Relaxed structures: FeSi

Biaxial strain was applied to FeSi in the (110) plane. Positive strain is tensile. The atoms and the rest of the lattice relaxed, so that the only stress is the imposed one.

FeSi (Pm-3m), relaxed in HSE12s (our DFT code):
{"group": "Pm-3m", "cell": {"a": 2.696}, "sites": [["Fe", "1a", 0, 0, 0], ["Si", "1b", 0.5, 0.5, 0.5]]}

FeSi (Pm-3m), -2% biaxial strain in the (110) plane, relaxed in r2SCAN (our DFT code):
{"group": "Cmmm", "cell": {"a": 3.779, "b": 3.922, "c": 2.672}, "sites": [["Fe", "2a", 0, 0, 0], ["Si", "2c", 0, 0.5, 0.5]]}

FeSi (Pm-3m), -2% biaxial strain in the (110) plane, relaxed in PBEsol (our DFT code):
{"group": "Cmmm", "cell": {"a": 3.785, "b": 3.93, "c": 2.677}, "sites": [["Fe", "2a", 0, 0, 0], ["Si", "2c", 0, 0.5, 0.5]]}

FeSi (Pm-3m), -2% biaxial strain in the (110) plane, relaxed in LDA (VASP):
{"group": "Cmmm", "cell": {"a": 3.767, "b": 3.91, "c": 2.664}, "sites": [["Fe", "2a", 0, 0, 0], ["Si", "2c", 0, 0.5, 0.5]]}

FeSi (Pm-3m), -2% biaxial strain in the (110) plane, relaxed in TM (VASP):
{"group": "Cmmm", "cell": {"a": 3.785, "b": 3.928, "c": 2.676}, "sites": [["Fe", "2a", 0, 0, 0], ["Si", "2c", 0, 0.5, 0.5]]}

FeSi (Pm-3m), -2% biaxial strain in the (110) plane, relaxed in TPSS (VASP):
{"group": "Cmmm", "cell": {"a": 3.791, "b": 3.933, "c": 2.68}, "sites": [["Fe", "2a", 0, 0, 0], ["Si", "2c", 0, 0.5, 0.5]]}

FeSi (Pm-3m), -2% biaxial strain in the (110) plane, relaxed in HSE06 (our DFT code):
{"group": "Cmmm", "cell": {"a": 3.757, "b": 3.901, "c": 2.656}, "sites": [["Fe", "2a", 0, 0, 0], ["Si", "2c", 0, 0.5, 0.5]]}

FeSi (Pm-3m), -2% biaxial strain in the (110) plane, relaxed in HSE12s (our DFT code):
{"group": "Cmmm", "cell": {"a": 3.736, "b": 3.884, "c": 2.642}, "sites": [["Fe", "2a", 0, 0, 0], ["Si", "2c", 0, 0.5, 0.5]]}

FeSi (Pm-3m), -1% biaxial strain in the (110) plane, relaxed in r2SCAN (our DFT code):
{"group": "Cmmm", "cell": {"a": 3.817, "b": 3.889, "c": 2.699}, "sites": [["Fe", "2a", 0, 0, 0], ["Si", "2c", 0, 0.5, 0.5]]}

FeSi (Pm-3m), -1% biaxial strain in the (110) plane, relaxed in PBEsol (our DFT code):
{"group": "Cmmm", "cell": {"a": 3.824, "b": 3.897, "c": 2.704}, "sites": [["Fe", "2a", 0, 0, 0], ["Si", "2c", 0, 0.5, 0.5]]}

FeSi (Pm-3m), -1% biaxial strain in the (110) plane, relaxed in LDA (VASP):
{"group": "Cmmm", "cell": {"a": 3.805, "b": 3.877, "c": 2.691}, "sites": [["Fe", "2a", 0, 0, 0], ["Si", "2c", 0, 0.5, 0.5]]}

FeSi (Pm-3m), -1% biaxial strain in the (110) plane, relaxed in TM (VASP):
{"group": "Cmmm", "cell": {"a": 3.824, "b": 3.896, "c": 2.704}, "sites": [["Fe", "2a", 0, 0, 0], ["Si", "2c", 0, 0.5, 0.5]]}

FeSi (Pm-3m), -1% biaxial strain in the (110) plane, relaxed in TPSS (VASP):
{"group": "Cmmm", "cell": {"a": 3.829, "b": 3.901, "c": 2.708}, "sites": [["Fe", "2a", 0, 0, 0], ["Si", "2c", 0, 0.5, 0.5]]}

FeSi (Pm-3m), -1% biaxial strain in the (110) plane, relaxed in HSE06 (our DFT code):
{"group": "Cmmm", "cell": {"a": 3.795, "b": 3.869, "c": 2.684}, "sites": [["Fe", "2a", 0, 0, 0], ["Si", "2c", 0, 0.5, 0.5]]}

FeSi (Pm-3m), -1% biaxial strain in the (110) plane, relaxed in HSE12s (our DFT code):
{"group": "Cmmm", "cell": {"a": 3.774, "b": 3.849, "c": 2.669}, "sites": [["Fe", "2a", 0, 0, 0], ["Si", "2c", 0, 0.5, 0.5]]}

FeSi (Pm-3m), +1% biaxial strain in the (110) plane, relaxed in r2SCAN (our DFT code):
{"group": "Cmmm", "cell": {"a": 3.824, "b": 3.894, "c": 2.754}, "sites": [["Fe", "2a", 0, 0, 0], ["Si", "2c", 0, 0.5, 0.5]]}

FeSi (Pm-3m), +1% biaxial strain in the (110) plane, relaxed in PBEsol (our DFT code):
{"group": "Cmmm", "cell": {"a": 3.828, "b": 3.901, "c": 2.759}, "sites": [["Fe", "2a", 0, 0, 0], ["Si", "2c", 0, 0.5, 0.5]]}

FeSi (Pm-3m), +1% biaxial strain in the (110) plane, relaxed in LDA (VASP):
{"group": "Cmmm", "cell": {"a": 3.81, "b": 3.882, "c": 2.745}, "sites": [["Fe", "2a", 0, 0, 0], ["Si", "2c", 0, 0.5, 0.5]]}

FeSi (Pm-3m), +1% biaxial strain in the (110) plane, relaxed in TM (VASP):
{"group": "Cmmm", "cell": {"a": 3.829, "b": 3.901, "c": 2.758}, "sites": [["Fe", "2a", 0, 0, 0], ["Si", "2c", 0, 0.5, 0.5]]}

FeSi (Pm-3m), +1% biaxial strain in the (110) plane, relaxed in TPSS (VASP):
{"group": "Cmmm", "cell": {"a": 3.835, "b": 3.907, "c": 2.762}, "sites": [["Fe", "2a", 0, 0, 0], ["Si", "2c", 0, 0.5, 0.5]]}

FeSi (Pm-3m), +1% biaxial strain in the (110) plane, relaxed in HSE06 (our DFT code):
{"group": "Cmmm", "cell": {"a": 3.799, "b": 3.872, "c": 2.738}, "sites": [["Fe", "2a", 0, 0, 0], ["Si", "2c", 0, 0.5, 0.5]]}

FeSi (Pm-3m), +1% biaxial strain in the (110) plane, relaxed in HSE12s (our DFT code):
{"group": "Cmmm", "cell": {"a": 3.777, "b": 3.851, "c": 2.723}, "sites": [["Fe", "2a", 0, 0, 0], ["Si", "2c", 0, 0.5, 0.5]]}

FeSi (Pm-3m), +2% biaxial strain in the (110) plane, relaxed in r2SCAN (our DFT code):
{"group": "Cmmm", "cell": {"a": 3.795, "b": 3.933, "c": 2.781}, "sites": [["Fe", "2a", 0, 0, 0], ["Si", "2c", 0, 0.5, 0.5]]}

FeSi (Pm-3m), +2% biaxial strain in the (110) plane, relaxed in PBEsol (our DFT code):
{"group": "Cmmm", "cell": {"a": 3.798, "b": 3.94, "c": 2.786}, "sites": [["Fe", "2a", 0, 0, 0], ["Si", "2c", 0, 0.5, 0.5]]}

FeSi (Pm-3m), +2% biaxial strain in the (110) plane, relaxed in LDA (VASP):
{"group": "Cmmm", "cell": {"a": 3.779, "b": 3.921, "c": 2.772}, "sites": [["Fe", "2a", 0, 0, 0], ["Si", "2c", 0, 0.5, 0.5]]}

FeSi (Pm-3m), +2% biaxial strain in the (110) plane, relaxed in TM (VASP):
{"group": "Cmmm", "cell": {"a": 3.799, "b": 3.939, "c": 2.786}, "sites": [["Fe", "2a", 0, 0, 0], ["Si", "2c", 0, 0.5, 0.5]]}

FeSi (Pm-3m), +2% biaxial strain in the (110) plane, relaxed in TPSS (VASP):
{"group": "Cmmm", "cell": {"a": 3.805, "b": 3.945, "c": 2.79}, "sites": [["Fe", "2a", 0, 0, 0], ["Si", "2c", 0, 0.5, 0.5]]}

FeSi (Pm-3m), +2% biaxial strain in the (110) plane, relaxed in HSE06 (our DFT code):
{"group": "Cmmm", "cell": {"a": 3.769, "b": 3.91, "c": 2.765}, "sites": [["Fe", "2a", 0, 0, 0], ["Si", "2c", 0, 0.5, 0.5]]}

FeSi (Pm-3m), +2% biaxial strain in the (110) plane, relaxed in HSE12s (our DFT code):
{"group": "Cmmm", "cell": {"a": 3.745, "b": 3.889, "c": 2.75}, "sites": [["Fe", "2a", 0, 0, 0], ["Si", "2c", 0, 0.5, 0.5]]}

FeSi (Pm-3m), +2% biaxial strain in the (110) plane, other dimensions held, relaxed in r2SCAN (our DFT code):
{"group": "Cmmm", "cell": {"a": 3.856, "b": 3.933, "c": 2.781}, "sites": [["Fe", "2a", 0, 0, 0], ["Si", "2c", 0, 0.5, 0.5]]}

FeSi (Pm-3m), +2% biaxial strain in the (110) plane, other dimensions held, relaxed in PBEsol (our DFT code):
{"group": "Cmmm", "cell": {"a": 3.863, "b": 3.94, "c": 2.786}, "sites": [["Fe", "2a", 0, 0, 0], ["Si", "2c", 0, 0.5, 0.5]]}

FeSi (Pm-3m), +2% biaxial strain in the (110) plane, other dimensions held, relaxed in LDA (VASP):
{"group": "Cmmm", "cell": {"a": 3.844, "b": 3.921, "c": 2.772}, "sites": [["Fe", "2a", 0, 0, 0], ["Si", "2c", 0, 0.5, 0.5]]}

FeSi (Pm-3m), +2% biaxial strain in the (110) plane, other dimensions held, relaxed in TM (VASP):
{"group": "Cmmm", "cell": {"a": 3.862, "b": 3.939, "c": 2.786}, "sites": [["Fe", "2a", 0, 0, 0], ["Si", "2c", 0, 0.5, 0.5]]}

FeSi (Pm-3m), +2% biaxial strain in the (110) plane, other dimensions held, relaxed in TPSS (VASP):
{"group": "Cmmm", "cell": {"a": 3.868, "b": 3.945, "c": 2.79}, "sites": [["Fe", "2a", 0, 0, 0], ["Si", "2c", 0, 0.5, 0.5]]}

FeSi (Pm-3m), +2% biaxial strain in the (110) plane, other dimensions held, relaxed in HSE06 (our DFT code):
{"group": "Cmmm", "cell": {"a": 3.833, "b": 3.91, "c": 2.765}, "sites": [["Fe", "2a", 0, 0, 0], ["Si", "2c", 0, 0.5, 0.5]]}

FeSi (Pm-3m), +2% biaxial strain in the (110) plane, other dimensions held, relaxed in HSE12s (our DFT code):
{"group": "Cmmm", "cell": {"a": 3.813, "b": 3.889, "c": 2.75}, "sites": [["Fe", "2a", 0, 0, 0], ["Si", "2c", 0, 0.5, 0.5]]}
